Relaxed structures from a DFT study of Zn on Ir's site at the coherent twin boundary on (111) in Ir (Fm-3m)

They can include metastable forms and reference structures, such as a clean host or a free molecule. Learned potentials proposed many of the starting structures, and made any amorphous part.

A guest at one site (Ir191Zn), relaxed in r2SCAN:
192
Lattice="8.1569 -4.7094 0 0 9.4187 0 0 0 35.5277" pbc="T T T"
Ir 4.078 -2.355 -0.003
Ir 6.799 -2.358 -0.003
Zn 0 0 -0.003
Ir 2.716 0 -0.003
Ir 5.438 0 -0.003
Ir 1.358 2.352 -0.003
Ir 4.078 2.355 -0.003
Ir 6.799 2.358 -0.003
Ir 0 4.709 -0.003
Ir 2.719 4.709 -0.003
Ir 5.441 4.709 -0.003
Ir 1.358 7.067 -0.003
Ir 5.447 -3.145 2.207
Ir 1.362 -0.787 2.223
Ir 4.078 -0.788 2.214
Ir 6.8 -0.783 2.214
Ir 0 1.573 2.223
Ir 2.71 1.565 2.207
Ir 5.435 1.572 2.214
Ir 1.356 3.926 2.214
Ir 4.079 3.921 2.214
Ir 6.795 3.923 2.223
Ir 0 6.29 2.207
Ir 2.722 6.281 2.214
Ir 6.799 -3.925 4.439
Ir 2.721 -1.571 4.444
Ir 5.443 -1.571 4.437
Ir 1.358 0.784 4.439
Ir 4.075 0.781 4.437
Ir 6.796 0.79 4.437
Ir 0 3.141 4.444
Ir 2.714 3.139 4.437
Ir 5.436 3.139 4.444
Ir 1.361 5.499 4.437
Ir 4.082 5.49 4.437
Ir 0 7.851 4.439
Ir 4.075 -2.353 6.639
Ir 0 0 6.645
Ir 5.438 0 6.649
Ir 4.082 2.357 6.639
Ir 0 4.705 6.639
Ir 2.719 4.709 6.649
Ir 6.796 -2.355 6.651
Ir 2.719 0.001 6.651
Ir 1.361 2.354 6.651
Ir 6.798 2.354 6.651
Ir 5.438 4.71 6.651
Ir 1.359 7.063 6.651
Ir 5.439 -3.14 8.876
Ir 1.359 -0.785 8.877
Ir 4.078 -0.785 8.878
Ir 6.798 -0.785 8.878
Ir 0 1.569 8.877
Ir 2.718 1.569 8.876
Ir 5.438 1.57 8.878
Ir 1.359 3.924 8.878
Ir 4.079 3.924 8.878
Ir 6.798 3.925 8.877
Ir 0 6.28 8.876
Ir 2.719 6.279 8.878
Ir 4.079 -2.355 11.105
Ir 6.798 -2.354 11.108
Ir 0 0 11.108
Ir 2.719 -0.001 11.108
Ir 5.438 0 11.105
Ir 1.359 2.355 11.108
Ir 4.078 2.355 11.105
Ir 6.797 2.355 11.108
Ir 0 4.709 11.105
Ir 2.719 4.709 11.105
Ir 5.438 4.709 11.108
Ir 1.36 7.064 11.108
Ir 6.797 -3.924 13.316
Ir 2.719 -1.57 13.316
Ir 5.437 -1.57 13.316
Ir 1.36 0.785 13.316
Ir 4.079 0.785 13.316
Ir 6.798 0.784 13.316
Ir 0 3.14 13.316
Ir 2.719 3.14 13.316
Ir 5.437 3.139 13.316
Ir 1.359 5.494 13.316
Ir 4.078 5.495 13.316
Ir 0 7.849 13.316
Ir 5.438 -3.14 15.54
Ir 1.36 -0.785 15.54
Ir 4.078 -0.785 15.54
Ir 6.798 -0.785 15.54
Ir 0 1.57 15.54
Ir 2.719 1.57 15.54
Ir 5.438 1.57 15.54
Ir 1.359 3.925 15.54
Ir 4.078 3.924 15.54
Ir 6.797 3.924 15.54
Ir 0 6.28 15.54
Ir 2.719 6.279 15.54
Ir 4.078 -2.355 17.76
Ir 6.797 -2.355 17.76
Ir 0 0 17.76
Ir 2.719 0 17.76
Ir 5.438 0 17.76
Ir 1.36 2.355 17.76
Ir 4.078 2.355 17.76
Ir 6.797 2.355 17.76
Ir 0 4.709 17.76
Ir 2.719 4.709 17.76
Ir 5.438 4.709 17.76
Ir 1.36 7.064 17.76
Ir 6.797 -3.924 19.981
Ir 2.719 -1.57 19.981
Ir 5.438 -1.57 19.981
Ir 1.36 0.785 19.981
Ir 4.078 0.785 19.981
Ir 6.798 0.785 19.981
Ir 0 3.139 19.981
Ir 2.719 3.139 19.981
Ir 5.438 3.14 19.981
Ir 1.359 5.494 19.981
Ir 4.078 5.494 19.981
Ir 0 7.849 19.981
Ir 5.437 -3.139 22.205
Ir 1.36 -0.785 22.205
Ir 4.079 -0.785 22.205
Ir 6.798 -0.784 22.205
Ir 0 1.57 22.205
Ir 2.719 1.57 22.205
Ir 5.437 1.57 22.205
Ir 1.359 3.925 22.205
Ir 4.078 3.924 22.205
Ir 6.797 3.924 22.205
Ir 0 6.279 22.205
Ir 2.719 6.279 22.205
Ir 4.078 -2.355 24.415
Ir 6.797 -2.355 24.413
Ir 0 0 24.413
Ir 2.719 0.001 24.413
Ir 5.438 0 24.415
Ir 1.36 2.355 24.413
Ir 4.079 2.355 24.415
Ir 6.798 2.354 24.413
Ir 0 4.709 24.415
Ir 2.719 4.709 24.415
Ir 5.438 4.71 24.413
Ir 1.359 7.063 24.413
Ir 6.798 -3.925 26.644
Ir 2.718 -1.569 26.645
Ir 5.438 -1.57 26.643
Ir 1.359 0.785 26.644
Ir 4.078 0.785 26.643
Ir 6.798 0.785 26.643
Ir 0 3.139 26.645
Ir 2.719 3.139 26.643
Ir 5.439 3.14 26.645
Ir 1.359 5.494 26.643
Ir 4.079 5.494 26.643
Ir 0 7.849 26.644
Ir 4.082 -2.357 28.881
Ir 6.798 -2.354 28.87
Ir 0 0 28.876
Ir 2.719 -0.001 28.87
Ir 5.438 0 28.872
Ir 1.359 2.355 28.87
Ir 4.075 2.353 28.881
Ir 6.796 2.355 28.87
Ir 0 4.714 28.881
Ir 2.719 4.709 28.872
Ir 5.438 4.708 28.87
Ir 1.361 7.064 28.87
Ir 5.436 -3.139 31.076
Ir 1.358 -0.784 31.082
Ir 4.075 -0.781 31.083
Ir 6.796 -0.79 31.083
Ir 0 1.568 31.082
Ir 2.721 1.571 31.076
Ir 5.443 1.571 31.083
Ir 1.361 3.92 31.083
Ir 4.082 3.928 31.083
Ir 6.799 3.925 31.082
Ir 0 6.277 31.076
Ir 2.714 6.28 31.083
Ir 6.795 -3.923 33.297
Ir 2.71 -1.565 33.313
Ir 5.435 -1.572 33.307
Ir 1.362 0.787 33.297
Ir 4.078 0.788 33.307
Ir 6.8 0.783 33.307
Ir 0 3.129 33.313
Ir 2.722 3.138 33.307
Ir 5.447 3.145 33.313
Ir 1.356 5.493 33.307
Ir 4.079 5.498 33.307
Ir 0 7.846 33.297
